Relaxed structures: Fm-3m RbF(100) on Fddd Sc2Se3(001)

8 cells of RbF(100) on 3 of Sc2Se3(001), with [01-1] along [100]; the film is strained by +2.9% and −2.7% in the plane and +0.2% along its normal. The learned potential PET-MAD placed the film on the substrate, for up to three pairs of terminations. DFT then relaxed up to 6 Å on each side of the interface, with the rest of the substrate held and the rest of the film rigid, and the same atoms of each slab alone.

The interface (56 F, 56 Rb, 48 Sc and 72 Se atoms), relaxed in r2SCAN+rVV10:
232
Lattice="-4.448 6.2713 0 -11.0391 -12.5427 0 0 0 56" pbc="T T F"
Se -11.19 -7.928 7.575
Se -13.143 -4.618 7.578
Se -6.498 -4.618 7.578
Se -8.993 -1.657 7.575
Se -2.348 -1.657 7.575
Se -4.301 1.654 7.578
Sc -11.069 -3.13 7.949
Sc -4.424 -3.13 7.949
Sc -2.227 3.141 7.949
Sc -9.943 -9.405 9.434
Sc -12.165 -6.266 9.444
Sc -5.52 -6.266 9.444
Sc -7.746 -3.133 9.434
Sc -3.323 0.005 9.444
Sc -5.549 3.138 9.434
Se -14.398 -7.787 9.586
Se -7.753 -7.787 9.586
Se -9.935 -4.75 9.583
Se -5.556 -1.516 9.586
Se -7.738 1.521 9.583
Se -1.093 1.521 9.583
Se -11.065 -7.876 11.393
Se -13.262 -4.666 11.393
Se -6.616 -4.666 11.393
Se -8.868 -1.605 11.393
Se -2.223 -1.605 11.393
Se -4.42 1.606 11.393
Sc -11.067 -3.135 11.486
Sc -4.422 -3.135 11.486
Sc -2.225 3.136 11.486
Sc -9.941 -9.407 13.342
Sc -7.744 -3.136 13.342
Sc -5.546 3.136 13.342
Se -12.154 -10.939 13.365
Se -7.727 -7.875 13.365
Se -9.957 -4.668 13.365
Se -5.53 -1.603 13.365
Se -7.76 1.603 13.365
Se -3.333 4.668 13.365
Sc -8.842 -6.271 15.225
Sc -6.645 0 15.225
Sc 0 0 15.225
Se -11.042 -7.855 15.252
Se -13.288 -4.688 15.252
Se -6.643 -4.688 15.252
Sc -11.066 -3.136 15.279
Sc -4.421 -3.136 15.279
Se -8.845 -1.583 15.252
Se -2.2 -1.583 15.252
Se -4.446 1.583 15.252
Sc -2.224 3.136 15.279
Se -12.118 -10.989 17.139
Se -7.763 -7.825 17.139
Se -9.921 -4.718 17.139
Se -5.566 -1.554 17.139
Se -7.724 1.554 17.139
Se -3.369 4.718 17.139
Sc -9.941 -9.407 17.162
Sc -7.744 -3.136 17.162
Sc -5.546 3.136 17.162
Se -11.02 -7.853 19.116
Sc -8.842 -6.271 19.093
Se -13.309 -4.689 19.116
Se -6.664 -4.689 19.116
Se -8.823 -1.582 19.116
Se -2.178 -1.582 19.116
Sc -6.645 0 19.093
Sc 0 0 19.093
Se -4.467 1.582 19.116
Sc -9.941 -9.407 21.03
Se -7.741 -7.824 21.003
Sc -12.165 -6.271 20.976
Sc -5.52 -6.271 20.976
Se -9.943 -4.719 21.003
Sc -7.744 -3.136 21.03
Se -5.544 -1.552 21.003
Sc -3.322 0 20.976
Se -7.746 1.552 21.003
Se -1.101 1.552 21.003
Sc -5.546 3.136 21.03
Se -3.347 4.719 21.003
Se -11.055 -7.804 22.889
Sc -8.842 -6.271 22.913
Se -13.274 -4.739 22.889
Se -6.629 -4.739 22.889
Se -8.858 -1.532 22.889
Se -2.213 -1.532 22.889
Sc -6.645 0 22.913
Sc 0 0 22.913
Se -4.432 1.532 22.889
Se -14.35 -7.798 24.817
Sc -12.153 -6.258 24.809
Sc -5.53 -6.282 24.809
Se -5.516 -1.541 24.809
Sc -3.322 0.001 24.782
Se -7.78 1.529 24.817
Se -1.127 1.543 24.809
Se -7.728 -7.799 24.895
Se -9.955 -4.742 24.895
Sc -4.41 -3.122 26.705
Se -2.215 -1.571 26.712
Sc -6.628 0 26.726
Sc -0.015 0.003 26.726
Se -4.427 1.574 26.712
Sc -2.232 3.125 26.705
Se -11.062 -7.867 26.762
Sc -8.841 -6.27 26.843
Se -13.292 -4.684 26.758
Se -6.62 -4.671 26.76
Sc -11.065 -3.133 26.823
Se -8.838 -1.583 26.76
Sc -12.259 -6.332 28.506
Sc -3.321 0.002 28.483
Sc -9.873 0.068 28.506
Se -7.699 1.619 28.524
Se -3.391 4.656 28.524
Se -5.474 -1.54 28.569
Se -1.168 1.544 28.569
Se -7.589 -7.754 28.695
Se -10.092 -4.784 28.695
F -12.49 -6.486 30.468
F -3.322 0.004 30.524
F -9.651 0.236 30.468
Rb -0.477 -0.343 31.346
Rb -6.161 0.357 31.345
Rb -3.934 -2.795 31.352
Rb -2.715 2.801 31.352
Rb -10.207 -7.468 31.533
Rb -7.49 -5.05 31.518
Rb -12.657 -4.004 31.525
Rb -9.484 -2.24 31.537
F -5.547 3.143 31.749
F -11.05 -10.185 31.855
F -6.64 -2.339 31.855
F -7.575 -7.707 32.024
F -10.121 -4.808 32.025
F -3.857 -2.729 34.328
F -0.56 -0.392 34.326
F -6.082 0.41 34.326
F -2.787 2.747 34.328
Rb -13.251 -7.032 34.445
Rb -3.321 0.009 34.429
Rb -8.88 0.78 34.446
Rb -5.546 3.145 34.395
Rb -11.039 -10.178 34.466
F -10.556 -7.448 34.464
F -7.128 -5.076 34.463
F -12.75 -4.35 34.464
Rb -6.644 -2.346 34.466
F -9.382 -1.901 34.464
Rb -7.734 -7.832 34.56
Rb -9.948 -4.693 34.56
F -11.043 -10.182 37.242
F -7.727 -7.831 37.242
Rb -10.497 -7.439 37.242
F -13.267 -7.047 37.242
Rb -7.181 -5.087 37.242
F -9.951 -4.695 37.242
Rb -12.721 -4.303 37.242
Rb -3.866 -2.735 37.242
F -6.635 -2.343 37.242
Rb -9.405 -1.951 37.242
Rb -0.55 -0.384 37.242
F -3.32 0.008 37.242
Rb -6.09 0.4 37.242
F -8.86 0.792 37.242
Rb -2.774 2.752 37.242
F -5.544 3.144 37.242
Rb -11.043 -10.182 40.041
Rb -7.727 -7.831 40.041
F -10.497 -7.439 40.041
Rb -13.267 -7.047 40.041
F -7.181 -5.087 40.041
Rb -9.951 -4.695 40.041
F -12.721 -4.303 40.041
F -3.866 -2.735 40.041
Rb -6.635 -2.343 40.041
F -9.405 -1.951 40.041
F -0.55 -0.384 40.041
Rb -3.32 0.008 40.041
F -6.09 0.4 40.041
Rb -8.86 0.792 40.041
F -2.774 2.752 40.041
Rb -5.544 3.144 40.041
F -11.043 -10.182 42.84
F -7.727 -7.831 42.84
Rb -10.497 -7.439 42.84
F -13.267 -7.047 42.84
Rb -7.181 -5.087 42.84
F -9.951 -4.695 42.84
Rb -12.721 -4.303 42.84
Rb -3.866 -2.735 42.84
F -6.635 -2.343 42.84
Rb -9.405 -1.951 42.84
Rb -0.55 -0.384 42.84
F -3.32 0.008 42.84
Rb -6.09 0.4 42.84
F -8.86 0.792 42.84
Rb -2.774 2.752 42.84
F -5.544 3.144 42.84
Rb -11.034 -10.174 45.636
Rb -7.718 -7.822 45.636
Rb -13.258 -7.038 45.636
Rb -9.942 -4.687 45.636
Rb -6.626 -2.335 45.636
Rb -3.31 0.017 45.636
Rb -8.85 0.801 45.636
Rb -5.535 3.153 45.636
F -10.5 -7.435 45.666
F -7.184 -5.083 45.666
F -12.724 -4.3 45.666
F -3.868 -2.732 45.666
F -9.408 -1.948 45.666
F -0.552 -0.38 45.666
F -6.092 0.404 45.666
F -2.776 2.756 45.666
F -11.046 -10.184 48.386
F -7.73 -7.832 48.386
Rb -10.498 -7.438 48.441
F -13.27 -7.048 48.386
Rb -7.182 -5.086 48.441
F -9.954 -4.696 48.386
Rb -12.722 -4.302 48.441
Rb -3.866 -2.735 48.441
F -6.638 -2.345 48.386
Rb -9.406 -1.951 48.441
Rb -0.551 -0.383 48.441
F -3.323 0.007 48.386
Rb -6.09 0.401 48.441
F -8.862 0.791 48.386
Rb -2.775 2.753 48.441
F -5.547 3.143 48.386

The strained slab of Fm-3m RbF(100) alone (56 F and 56 Rb atoms), relaxed in r2SCAN+rVV10:
112
Lattice="-4.448 6.2713 0 -11.0391 -12.5427 0 0 0 30.24" pbc="T T F"
Rb -10.487 -7.437 6.719
Rb -7.171 -5.085 6.719
Rb -12.711 -4.301 6.719
Rb -3.856 -2.733 6.719
Rb -9.395 -1.95 6.719
Rb -0.54 -0.382 6.719
Rb -6.08 0.402 6.719
Rb -2.764 2.754 6.719
F -11.035 -10.181 6.774
F -7.719 -7.829 6.774
F -13.259 -7.045 6.774
F -9.943 -4.694 6.774
F -6.627 -2.342 6.774
F -3.311 0.01 6.774
F -8.851 0.794 6.774
F -5.535 3.146 6.774
Rb -11.032 -10.181 9.529
Rb -7.716 -7.83 9.529
F -10.489 -7.437 9.499
Rb -13.256 -7.046 9.529
F -7.173 -5.085 9.499
Rb -9.94 -4.694 9.529
F -12.713 -4.301 9.499
F -3.857 -2.733 9.499
Rb -6.625 -2.342 9.529
F -9.397 -1.95 9.499
F -0.542 -0.382 9.499
Rb -3.309 0.01 9.529
F -6.081 0.402 9.499
Rb -8.849 0.793 9.529
F -2.766 2.754 9.499
Rb -5.533 3.145 9.529
F -11.032 -10.183 12.323
F -7.716 -7.831 12.323
Rb -10.486 -7.439 12.323
F -13.256 -7.047 12.323
Rb -7.17 -5.087 12.323
F -9.94 -4.695 12.323
Rb -12.71 -4.303 12.323
Rb -3.854 -2.735 12.323
F -6.624 -2.343 12.323
Rb -9.394 -1.951 12.323
Rb -0.538 -0.384 12.323
F -3.308 0.008 12.323
Rb -6.078 0.4 12.323
F -8.848 0.792 12.323
Rb -2.762 2.752 12.323
F -5.532 3.144 12.323
Rb -11.032 -10.183 15.122
Rb -7.716 -7.831 15.122
F -10.486 -7.439 15.122
Rb -13.256 -7.047 15.122
F -7.17 -5.087 15.122
Rb -9.94 -4.695 15.122
F -12.71 -4.303 15.122
F -3.854 -2.735 15.122
Rb -6.624 -2.343 15.122
F -9.394 -1.951 15.122
F -0.538 -0.384 15.122
Rb -3.308 0.008 15.122
F -6.078 0.4 15.122
Rb -8.848 0.792 15.122
F -2.762 2.752 15.122
Rb -5.532 3.144 15.122
F -11.032 -10.183 17.921
F -7.716 -7.831 17.921
Rb -10.486 -7.439 17.921
F -13.256 -7.047 17.921
Rb -7.17 -5.087 17.921
F -9.94 -4.695 17.921
Rb -12.71 -4.303 17.921
Rb -3.854 -2.735 17.921
F -6.624 -2.343 17.921
Rb -9.394 -1.951 17.921
Rb -0.538 -0.384 17.921
F -3.308 0.008 17.921
Rb -6.078 0.4 17.921
F -8.848 0.792 17.921
Rb -2.762 2.752 17.921
F -5.532 3.144 17.921
Rb -11.022 -10.174 20.717
Rb -7.707 -7.822 20.717
F -10.488 -7.435 20.747
Rb -13.246 -7.038 20.717
F -7.173 -5.084 20.747
Rb -9.931 -4.687 20.717
F -12.712 -4.3 20.747
F -3.857 -2.732 20.747
Rb -6.615 -2.335 20.717
F -9.396 -1.948 20.747
F -0.541 -0.38 20.747
Rb -3.299 0.017 20.717
F -6.081 0.404 20.747
Rb -8.839 0.801 20.717
F -2.765 2.755 20.747
Rb -5.523 3.153 20.717
F -11.035 -10.184 23.467
F -7.719 -7.832 23.467
Rb -10.487 -7.438 23.521
F -13.259 -7.048 23.467
Rb -7.171 -5.087 23.521
F -9.943 -4.696 23.467
Rb -12.711 -4.303 23.521
Rb -3.855 -2.735 23.521
F -6.627 -2.345 23.467
Rb -9.395 -1.951 23.521
Rb -0.539 -0.383 23.521
F -3.311 0.007 23.467
Rb -6.079 0.401 23.521
F -8.851 0.791 23.467
Rb -2.763 2.753 23.521
F -5.535 3.143 23.467
